Relaxed structures from a DFT study of N on C's site next to a vacancy of C in SiC (P63mc)

They can include metastable forms and reference structures, such as a clean host or a free molecule. Learned potentials proposed many of the starting structures, and made any amorphous part.

A periodic cell (C198NSi200, charge -1), relaxed in r2SCAN:
399
Lattice="15.3894 0 0 -7.6947 13.3276 0 0 0 20.1543" pbc="T T T"
Si 0.005 0.004 0.002
Si 9.236 0.002 0.001
Si 12.318 0.006 0
Si 7.693 2.662 0.002
Si 10.781 2.669 0
Si -3.072 5.334 0.002
Si 6.111 5.311 0.02
Si 9.219 5.326 0.006
Si 4.577 7.969 0.02
Si 7.671 7.983 0.011
Si 10.761 7.992 0.003
Si -3.084 10.659 0
Si -0.006 10.665 0
Si 3.073 10.663 0.002
Si 6.144 10.653 0.006
Si 9.223 10.655 0.003
Si -1.54 13.321 0
C 0.021 0.031 1.892
C 9.244 0.006 1.891
C 12.327 0.016 1.889
C 4.661 2.587 1.881
C -1.496 2.691 1.882
C 1.635 2.736 1.856
C 7.706 2.659 1.891
C 10.794 2.672 1.889
C -3.041 5.335 1.892
C 6.082 5.301 1.908
C 9.223 5.325 1.895
C 0.109 5.38 1.856
C 4.554 7.948 1.908
C -1.549 8.008 1.888
C 7.662 7.978 1.9
C 10.76 7.991 1.892
C 1.493 8.075 1.881
C -3.083 10.66 1.89
C -0.009 10.683 1.888
C 3.077 10.676 1.891
C 6.145 10.657 1.895
C 9.222 10.655 1.892
C -4.612 13.313 1.888
C -1.526 13.31 1.888
Si 2.185 4.816 2.075
Si 3.09 1.779 2.499
Si 6.176 1.751 2.517
Si 9.251 1.784 2.518
Si 12.349 1.799 2.514
Si 0.083 1.862 2.499
Si 7.663 4.434 2.524
Si 10.794 4.448 2.517
Si -1.424 4.472 2.499
Si -3.074 7.111 2.514
Si 0.007 7.118 2.499
Si 6.104 7.078 2.529
Si 9.217 7.102 2.52
Si -4.623 9.771 2.518
Si -1.54 9.778 2.516
Si 1.526 9.804 2.517
Si 4.593 9.751 2.524
Si 7.681 9.763 2.52
Si -6.151 12.441 2.514
Si -3.074 12.437 2.516
Si 0.006 12.443 2.518
Si 3.093 12.451 2.518
Si 6.171 12.456 2.517
Si 4.507 4.332 2.56
Si 2.927 7.069 2.56
C 0.04 1.822 4.408
C 3.081 1.804 4.413
C 6.166 1.773 4.419
C 9.247 1.784 4.416
C 12.334 1.791 4.412
C 7.694 4.442 4.421
C 10.794 4.448 4.414
C -1.48 4.455 4.408
C -3.07 7.112 4.413
C 0.025 7.098 4.413
C 6.144 7.101 4.427
C 9.233 7.109 4.417
C -4.615 9.775 4.415
C -1.532 9.774 4.415
C 1.541 9.785 4.419
C 4.616 9.774 4.421
C 7.694 9.773 4.417
C -6.148 12.444 4.413
C -3.074 12.446 4.415
C 0.008 12.444 4.417
C 3.09 12.448 4.416
C 6.171 12.455 4.414
C 4.612 4.426 4.47
C 3.06 7.113 4.47
N 1.567 4.459 4.644
Si 0.02 0.026 5.028
Si 3.08 0.016 5.034
Si 6.162 0.001 5.039
Si 9.243 0.006 5.036
Si 12.325 0.012 5.034
Si -1.513 2.681 5.029
Si 1.563 2.713 5.049
Si 7.701 2.666 5.038
Si 10.789 2.672 5.034
Si -3.046 5.336 5.028
Si 0.053 5.328 5.049
Si 9.241 5.331 5.034
Si -4.613 7.997 5.035
Si -1.525 7.991 5.034
Si 7.688 7.993 5.037
Si -6.154 10.666 5.035
Si -3.075 10.664 5.035
Si 0.004 10.668 5.039
Si 3.081 10.668 5.038
Si 6.159 10.669 5.034
Si 4.63 2.66 5.055
Si 3.071 5.327 5.074
Si 6.15 5.324 5.053
Si 1.54 8.011 5.055
Si 4.607 7.996 5.053
C 0.009 0.01 6.922
C 3.083 0.003 6.928
C 6.161 0.001 6.931
C 9.24 0.004 6.928
C 12.32 0.007 6.926
C -1.526 2.673 6.924
C 1.552 2.669 6.939
C 4.625 2.66 6.945
C 7.702 2.667 6.93
C 10.782 2.67 6.926
C -3.065 5.334 6.922
C 0.01 5.341 6.939
C 6.165 5.335 6.943
C 9.241 5.333 6.927
C -4.613 7.998 6.926
C -1.534 8 6.928
C 1.538 8.007 6.945
C 4.624 8.003 6.943
C 7.698 7.999 6.93
C -6.153 10.665 6.926
C -3.075 10.664 6.927
C 0.003 10.667 6.931
C 3.083 10.668 6.93
C 6.16 10.668 6.927
C 3.092 5.34 6.959
Si 1.547 0.894 7.56
Si 4.622 0.887 7.564
Si 7.7 0.891 7.558
Si 10.78 0.893 7.556
Si 13.859 0.896 7.553
Si 0.011 3.561 7.562
Si 3.089 3.558 7.573
Si 6.163 3.555 7.564
Si 9.241 3.556 7.556
Si 12.322 3.558 7.553
Si -1.531 6.224 7.56
Si 1.547 6.228 7.573
Si 4.628 6.226 7.574
Si 7.702 6.222 7.561
Si 10.781 6.22 7.552
Si -3.074 8.887 7.554
Si 0.001 8.891 7.564
Si 3.082 8.891 7.564
Si 6.161 8.891 7.561
Si 9.237 8.887 7.555
Si -4.614 11.554 7.554
Si -1.536 11.553 7.558
Si 1.543 11.555 7.558
Si 4.622 11.557 7.556
Si 7.699 11.558 7.552
C 1.543 0.889 9.456
C 4.62 0.887 9.459
C 7.698 0.89 9.455
C 10.777 0.891 9.453
C 13.855 0.892 9.451
C 0.005 3.557 9.457
C 3.084 3.556 9.465
C 6.161 3.556 9.46
C 9.239 3.556 9.453
C 12.317 3.557 9.451
C -1.536 6.223 9.456
C 1.543 6.224 9.465
C 4.624 6.224 9.467
C 7.701 6.222 9.458
C 10.777 6.221 9.451
C -3.076 8.887 9.452
C 0 8.889 9.459
C 3.082 8.89 9.46
C 6.161 8.89 9.458
C 9.236 8.887 9.453
C -4.615 11.552 9.452
C -1.537 11.552 9.454
C 1.542 11.553 9.455
C 4.621 11.554 9.453
C 7.698 11.554 9.451
Si 0.003 0.002 10.075
Si 3.08 0 10.078
Si 6.159 0 10.077
Si 9.237 0.003 10.077
Si 12.316 0.003 10.075
Si -1.535 2.668 10.075
Si 1.543 2.667 10.079
Si 4.622 2.665 10.081
Si 7.7 2.667 10.078
Si 10.777 2.668 10.075
Si -3.075 5.334 10.075
Si 0.003 5.335 10.079
Si 3.083 5.334 10.082
Si 6.162 5.333 10.082
Si 9.238 5.333 10.077
Si -4.615 7.998 10.075
Si -1.538 7.999 10.078
Si 1.541 8.002 10.081
Si 4.622 8.001 10.082
Si 7.698 7.999 10.079
Si -6.154 10.664 10.075
Si -3.077 10.663 10.075
Si 0.001 10.665 10.077
Si 3.082 10.666 10.078
Si 6.159 10.666 10.077
C 0 -0.001 11.964
C 6.158 -0.001 11.965
C 9.236 0.002 11.966
C 12.313 0.002 11.965
C -1.539 2.666 11.963
C 1.539 2.665 11.965
C 4.62 2.665 11.967
C 7.698 2.667 11.966
C 10.775 2.667 11.965
C -3.079 5.332 11.964
C -0.001 5.332 11.965
C 3.079 5.332 11.968
C 6.159 5.332 11.969
C 9.235 5.332 11.967
C -4.618 7.997 11.965
C -1.541 7.998 11.966
C 1.539 8 11.967
C 4.619 7.999 11.969
C 7.695 7.997 11.969
C -6.156 10.662 11.965
C -3.078 10.662 11.965
C 0 10.665 11.965
C 3.08 10.665 11.966
C 6.157 10.663 11.967
C -4.616 13.326 11.966
Si -0.001 1.776 12.594
Si 3.079 1.776 12.594
Si 6.16 1.776 12.595
Si 9.236 1.778 12.597
Si 12.313 1.778 12.596
Si -1.541 4.443 12.594
Si 1.538 4.443 12.593
Si 4.619 4.443 12.596
Si 7.696 4.443 12.6
Si 10.772 4.443 12.598
Si -3.079 7.109 12.597
Si -0.001 7.11 12.594
Si 3.078 7.11 12.596
Si 6.156 7.108 12.601
Si 9.233 7.108 12.6
Si -4.618 9.773 12.597
Si -1.539 9.775 12.596
Si 1.54 9.778 12.595
Si 4.617 9.775 12.6
Si 7.694 9.773 12.6
Si -6.156 12.438 12.597
Si -3.077 12.439 12.596
Si 0.002 12.441 12.596
Si 3.08 12.441 12.597
Si 6.156 12.439 12.598
C -0.005 1.773 14.485
C 3.077 1.774 14.485
C 6.16 1.773 14.485
C 9.234 1.777 14.492
C 12.31 1.776 14.491
C -1.546 4.441 14.485
C 1.534 4.44 14.483
C 4.615 4.44 14.487
C 7.691 4.442 14.496
C 10.768 4.443 14.493
C -3.082 7.108 14.491
C -0.004 7.11 14.485
C 3.075 7.109 14.487
C 6.152 7.106 14.496
C 9.229 7.107 14.496
C -4.62 9.772 14.493
C -1.541 9.775 14.49
C 1.538 9.78 14.485
C 4.614 9.772 14.496
C 7.692 9.771 14.496
C -6.158 12.436 14.491
C -3.078 12.438 14.49
C 0.001 12.44 14.49
C 3.078 12.44 14.492
C 6.153 12.436 14.493
Si 6.156 -0.001 15.114
Si 9.234 0 15.116
Si 12.311 0 15.117
Si 1.534 2.661 15.104
Si 4.621 2.66 15.104
Si 7.694 2.664 15.117
Si 10.772 2.666 15.117
Si 13.849 2.665 15.114
Si -0.007 5.329 15.104
Si 3.074 5.329 15.106
Si 6.149 5.329 15.121
Si 9.229 5.33 15.121
Si 12.307 5.33 15.115
Si -1.542 7.997 15.113
Si 1.536 8.003 15.104
Si 4.611 7.993 15.121
Si 7.689 7.994 15.123
Si 10.769 7.995 15.119
Si -3.08 10.661 15.116
Si -0.001 10.664 15.114
Si 3.076 10.663 15.117
Si 6.152 10.659 15.121
Si 9.23 10.66 15.119
Si -4.618 13.325 15.113
Si 7.692 13.325 15.115
C 9.233 0 17.004
C 12.311 0 17.005
C -1.54 2.665 17
C 1.531 2.656 16.981
C 4.625 2.654 16.98
C 7.694 2.663 17.005
C 10.772 2.666 17.005
C -0.013 5.329 16.981
C 3.065 5.324 16.984
C 6.142 5.326 17.01
C 9.224 5.33 17.01
C 12.304 5.33 17.001
C -1.545 7.998 16.998
C 1.533 8.01 16.98
C 4.606 7.988 17.01
C 7.684 7.991 17.013
C 10.765 7.994 17.007
C -3.083 10.66 17.003
C -0.003 10.665 17
C 3.075 10.663 17.005
C 6.149 10.655 17.01
C 9.227 10.657 17.008
C -4.619 13.322 16.998
C -1.539 13.324 17
C 7.69 13.322 17.001
Si 1.536 0.884 17.63
Si 4.615 0.883 17.63
Si 7.693 0.886 17.636
Si 10.773 0.889 17.637
Si 13.851 0.89 17.636
Si 3.079 3.533 17.596
Si 6.15 3.547 17.635
Si 0.004 3.557 17.628
Si 9.231 3.551 17.639
Si 12.313 3.555 17.636
Si -1.544 6.22 17.63
Si 1.521 6.232 17.596
Si 4.592 6.206 17.645
Si 7.679 6.212 17.648
Si 10.766 6.216 17.641
Si -3.084 8.883 17.636
Si -0.006 8.887 17.63
Si 3.069 8.884 17.635
Si 6.141 8.876 17.648
Si 9.223 8.879 17.642
Si -4.622 11.547 17.636
Si -1.543 11.549 17.634
Si 7.688 11.547 17.641
Si 1.536 11.551 17.636
Si 4.613 11.55 17.639
C 3.088 3.504 19.449
C 1.501 6.254 19.449
C 1.537 0.878 19.518
C 4.618 0.873 19.522
C 7.695 0.885 19.531
C 10.775 0.89 19.531
C 13.855 0.894 19.53
C 6.152 3.542 19.529
C 9.234 3.55 19.533
C 0.015 3.563 19.518
C 12.319 3.556 19.53
C -1.549 6.224 19.518
C 7.666 6.205 19.545
C 10.762 6.214 19.537
C -3.09 8.883 19.53
C -0.014 8.894 19.522
C 3.065 8.889 19.529
C 6.129 8.868 19.545
C 9.216 8.875 19.538
C -4.625 11.542 19.53
C -1.545 11.547 19.527
C 7.684 11.545 19.537
C 1.535 11.553 19.531
C 4.613 11.553 19.533
C 4.568 6.192 19.553
Si 4.614 2.649 20.146
Si -1.517 2.679 20.15
Si 1.562 2.666 20.146
Si 2.976 5.273 20.1
Si 0.012 5.352 20.146
Si 1.523 8.003 20.146
Si -1.546 7.996 20.152
Si -4.621 13.322 20.152
